Relaxed structures: R-3m CuCrO2(1-102) on I4/mmm BaO2(001)

4 cells of CuCrO2(1-102) on 5 of BaO2(001), with [13-41] along [120]; the film is strained by +0.9% and +0.5% in the plane and −0.5% along its normal. The learned potential PET-MAD placed the film on the substrate, for up to three pairs of terminations. DFT then relaxed up to 6 Å on each side of the interface, with the rest of the substrate held and the rest of the film rigid, and the same atoms of each slab alone.

The interface (30 Ba, 32 Cr, 32 Cu and 124 O atoms), relaxed in r2SCAN+rVV10:
218
Lattice="3.7904 7.5807 0 -7.5807 3.7904 0 0 0 51.84" pbc="T T F"
O -3.794 3.781 6.668
O -0.004 3.781 6.668
O -3.794 7.572 6.668
O -0.004 7.572 6.668
O 3.787 7.572 6.668
Ba -1.901 1.881 7.427
Ba -5.691 5.672 7.427
Ba -1.901 5.672 7.427
Ba 1.89 5.672 7.427
Ba -1.901 9.462 7.427
O -3.797 3.783 8.162
O -0.006 3.783 8.162
O -3.797 7.573 8.162
O -0.006 7.573 8.162
O 3.784 7.573 8.162
O -1.898 1.896 10.065
O -5.688 5.687 10.065
O -1.898 5.687 10.065
O 1.892 5.687 10.065
O -1.898 9.477 10.065
Ba -3.794 3.784 10.807
Ba -0.003 3.784 10.807
Ba -3.794 7.574 10.807
Ba -0.003 7.574 10.807
Ba 3.787 7.574 10.807
O -1.895 1.895 11.544
O -5.686 5.686 11.544
O -1.895 5.686 11.544
O 1.895 5.686 11.544
O -1.895 9.476 11.544
O 0 0 13.46
O -3.79 3.79 13.46
O 0 3.79 13.46
O -3.79 7.581 13.46
O 0 7.581 13.46
Ba -1.895 1.895 14.205
Ba -5.686 5.686 14.205
Ba -1.895 5.686 14.205
Ba 1.895 5.686 14.205
Ba -1.895 9.476 14.205
O 0 0 14.95
O -3.79 3.79 14.95
O 0 3.79 14.95
O -3.79 7.581 14.95
O 0 7.581 14.95
O -1.895 1.895 16.867
O -5.686 5.686 16.867
O -1.895 5.686 16.867
O 1.895 5.686 16.867
O -1.895 9.476 16.867
Ba 0 0 17.612
Ba -3.79 3.79 17.612
Ba 0 3.79 17.612
Ba -3.79 7.581 17.612
Ba 0 7.581 17.612
O -1.895 1.895 18.357
O -5.686 5.686 18.357
O -1.895 5.686 18.357
O 1.895 5.686 18.357
O -1.895 9.476 18.357
O 0 0 20.273
O -3.79 3.79 20.273
O 0 3.79 20.273
O -3.79 7.581 20.273
O 0 7.581 20.273
Ba -1.891 1.9 20.968
Ba -5.694 5.691 21.049
Ba -1.888 5.685 21.008
Ba -1.904 9.477 21.004
Ba 1.89 5.687 21.057
O -3.776 3.764 21.747
O -0.04 0.026 21.764
O -0.008 3.767 21.766
O -3.812 7.591 21.751
O 0.051 7.596 21.756
O -1.908 5.574 23.564
O -1.804 9.46 23.561
O -5.744 5.772 23.731
O 1.973 5.809 23.942
Ba -3.852 3.819 24.343
Ba -3.723 7.602 24.379
O -1.848 1.919 24.454
Ba -0.077 7.533 24.463
Ba -7.455 3.791 24.598
Ba 0.017 3.874 24.668
O -1.975 5.697 25.035
O -1.918 9.454 25.042
O -5.58 5.775 25.223
O 1.883 5.749 25.441
O -2.693 1.903 25.684
O -0.471 0.981 27.138
O -1.401 3.93 27.203
O -2.422 6.827 27.315
O -3.364 9.572 27.301
Cr -2.051 2.102 27.535
Cr -2.934 5.01 27.722
Cu -6.401 5.355 27.736
Cr 2.638 6.812 27.68
Cu -1.68 10.159 27.749
Cu -0.762 7.35 27.83
Cr -3.95 7.834 27.845
Cu 0.197 4.452 27.893
O -3.731 3.163 28.052
O -4.689 5.972 28.136
O 0.975 7.872 28.093
O 1.912 5.016 28.194
O -1.704 2.237 29.527
O -2.651 5.09 29.611
O 3.027 6.981 29.575
O -3.602 7.928 29.703
Cr -3.327 3.267 30.021
Cu -6.644 3.76 30.034
Cr 1.409 8.032 30.035
Cu -0.023 2.79 30.051
Cr 2.334 5.181 30.104
Cu -0.96 5.655 30.087
Cr -4.305 6.105 30.081
Cu -1.901 8.508 30.105
O -0.211 9.062 30.549
O 1.655 3.363 30.568
O -4.96 4.302 30.553
O 0.719 6.226 30.564
O -2.875 3.429 31.964
O -3.826 6.269 31.994
O 1.863 8.171 31.974
O -4.774 9.121 32.009
Cu -0.241 1.149 32.479
Cu -1.189 3.992 32.479
Cr -4.504 4.463 32.479
Cr 1.181 6.359 32.479
Cu -2.136 6.835 32.479
Cr -5.452 7.306 32.479
Cr 0.234 9.201 32.479
Cu -3.084 9.678 32.479
O -5.194 2.699 32.982
O 0.492 4.595 32.982
O -6.142 5.542 32.982
O -0.456 7.437 32.982
O -3.058 1.745 34.395
O -4.006 4.588 34.395
O 1.68 6.483 34.395
O -4.954 7.43 34.395
Cu -1.379 2.349 34.899
Cr -4.695 2.82 34.899
Cr 0.991 4.716 34.899
Cu -2.327 5.192 34.899
Cr -5.642 5.663 34.899
Cu 3.359 7.087 34.899
Cr 0.043 7.559 34.899
Cu -3.275 8.035 34.899
O 0.301 2.952 35.402
O -6.332 3.899 35.402
O -0.647 5.795 35.402
O -1.594 8.637 35.402
O -4.197 2.945 36.815
O 1.489 4.84 36.815
O -5.144 5.787 36.815
O 0.541 7.683 36.815
Cr 0.8 3.073 37.319
Cu -2.518 3.549 37.319
Cr -5.833 4.021 37.319
Cr -0.147 5.916 37.319
Cu -3.465 6.392 37.319
Cu 2.22 8.287 37.319
Cr -1.095 8.758 37.319
Cu -4.413 9.235 37.319
O 0.11 1.309 37.822
O -0.837 4.152 37.822
O -1.785 6.994 37.822
O -2.732 9.837 37.822
O 1.298 3.197 39.235
O -5.335 4.144 39.235
O 0.351 6.04 39.235
O -0.597 8.883 39.235
Cr 0.61 1.43 39.738
Cu -2.708 1.907 39.739
Cr -0.338 4.273 39.738
Cu -3.656 4.749 39.739
Cu 2.03 6.644 39.739
Cr -1.286 7.115 39.738
Cu -4.603 7.592 39.739
Cr -2.233 9.958 39.738
O -1.028 2.509 40.241
O -1.975 5.351 40.241
O -2.923 8.194 40.241
O -3.871 11.037 40.241
O 0.081 4.434 41.664
O -6.552 5.381 41.664
O -0.866 7.277 41.664
O -1.814 10.119 41.664
Cu -3.914 3.102 42.127
Cu 1.771 4.997 42.127
Cu -4.862 5.944 42.127
Cu 0.824 7.839 42.127
Cr -0.578 2.638 42.182
Cr -1.525 5.481 42.182
Cr -2.473 8.323 42.182
Cr -3.42 11.166 42.182
O -1.274 0.828 42.605
O -2.222 3.67 42.605
O -3.17 6.513 42.605
O -4.117 9.356 42.605
O -0.222 2.755 44.16
O -6.855 3.703 44.16
O -1.169 5.598 44.16
O -2.117 8.441 44.16
Cr -1.054 0.907 44.52
Cu 1.518 3.339 44.533
Cr -2.002 3.75 44.52
Cu -5.116 4.286 44.533
Cu 0.57 6.181 44.533
Cr -2.949 6.593 44.52
Cu -0.377 9.024 44.533
Cr -3.897 9.436 44.52
O -2.485 2.01 45.09
O -3.433 4.852 45.09
O 2.253 6.748 45.09
O -4.38 7.695 45.09

The strained slab of R-3m CuCrO2(1-102) alone (32 Cr, 32 Cu and 64 O atoms), relaxed in r2SCAN+rVV10:
128
Lattice="3.7904 7.5807 0 -7.5807 3.7904 0 0 0 32" pbc="T T F"
O -0.485 1.082 7.132
O -1.433 3.926 7.132
O -2.379 6.769 7.132
O -3.327 9.611 7.132
Cr -2 2.157 7.617
Cu 0.226 4.478 7.65
Cr -2.948 5 7.617
Cu -6.407 5.425 7.65
Cr 2.738 6.894 7.617
Cu -0.721 7.321 7.65
Cr -3.895 7.842 7.617
Cu -1.668 10.164 7.65
O -3.733 3.159 7.988
O 1.952 5.052 7.988
O -4.682 6.001 7.988
O 1.005 7.896 7.988
O -1.714 2.253 9.506
O -2.661 5.096 9.506
O 3.024 6.991 9.506
O -3.609 7.939 9.506
Cu -0.015 2.82 9.946
Cr -3.356 3.285 9.945
Cu -6.649 3.768 9.946
Cr 2.329 5.18 9.945
Cu -0.963 5.663 9.946
Cr -4.304 6.128 9.945
Cr 1.382 8.023 9.945
Cu -1.91 8.506 9.946
O 1.66 3.379 10.444
O -4.973 4.327 10.444
O 0.713 6.222 10.444
O -0.235 9.065 10.444
O -2.905 3.437 11.874
O -3.853 6.28 11.874
O 1.833 8.175 11.874
O -4.8 9.123 11.874
Cu -0.27 1.157 12.373
Cu -1.218 3.999 12.373
Cr -4.533 4.47 12.373
Cr 1.152 6.366 12.373
Cu -2.165 6.842 12.373
Cr -5.481 7.313 12.373
Cr 0.205 9.208 12.373
Cu -3.113 9.685 12.373
O -5.223 2.706 12.876
O 0.463 4.601 12.876
O -6.17 5.549 12.876
O -0.485 7.444 12.876
O -3.087 1.752 14.289
O -4.035 4.595 14.289
O 1.651 6.49 14.289
O -4.982 7.437 14.289
Cu -1.408 2.356 14.793
Cr -4.724 2.827 14.793
Cr 0.962 4.723 14.793
Cu -2.356 5.199 14.793
Cr -5.671 5.67 14.793
Cu 3.33 7.094 14.793
Cr 0.014 7.566 14.793
Cu -3.303 8.042 14.793
O 0.272 2.959 15.296
O -6.361 3.906 15.296
O -0.676 5.802 15.296
O -1.623 8.644 15.296
O -4.226 2.952 16.709
O 1.46 4.847 16.709
O -5.173 5.794 16.709
O 0.512 7.69 16.709
Cr 0.771 3.08 17.213
Cu -2.546 3.556 17.213
Cr -5.862 4.027 17.213
Cr -0.176 5.923 17.213
Cu -3.494 6.399 17.213
Cu 2.192 8.294 17.213
Cr -1.124 8.765 17.213
Cu -4.442 9.242 17.213
O 0.081 1.316 17.716
O -0.866 4.159 17.716
O -1.814 7.001 17.716
O -2.761 9.844 17.716
O 1.269 3.204 19.129
O -5.364 4.152 19.129
O 0.322 6.047 19.129
O -0.626 8.889 19.129
Cr 0.581 1.437 19.633
Cu -2.737 1.913 19.633
Cr -0.367 4.28 19.633
Cu -3.685 4.756 19.633
Cu 2.001 6.651 19.633
Cr -1.315 7.122 19.633
Cu -4.632 7.599 19.633
Cr -2.262 9.965 19.633
O -1.057 2.516 20.136
O -2.004 5.359 20.136
O -2.952 8.201 20.136
O -3.9 11.044 20.136
O 0.053 4.441 21.558
O -6.581 5.388 21.558
O -0.895 7.284 21.558
O -1.843 10.126 21.558
Cu -3.943 3.108 22.022
Cu 1.742 5.004 22.022
Cu -4.891 5.951 22.022
Cu 0.795 7.846 22.022
Cr -0.607 2.645 22.076
Cr -1.554 5.488 22.076
Cr -2.502 8.331 22.076
Cr -3.449 11.173 22.076
O -1.303 0.835 22.5
O -2.251 3.677 22.5
O -3.199 6.52 22.5
O -4.146 9.363 22.5
O -0.251 2.762 24.054
O -6.884 3.71 24.054
O -1.198 5.605 24.054
O -2.146 8.447 24.054
Cr -1.083 0.914 24.414
Cu 1.489 3.346 24.427
Cr -2.03 3.757 24.414
Cu -5.144 4.293 24.427
Cu 0.541 6.189 24.427
Cr -2.978 6.6 24.414
Cu -0.406 9.031 24.427
Cr -3.925 9.443 24.414
O -2.514 2.017 24.984
O -3.462 4.859 24.984
O 2.224 6.755 24.984
O -4.409 7.702 24.984
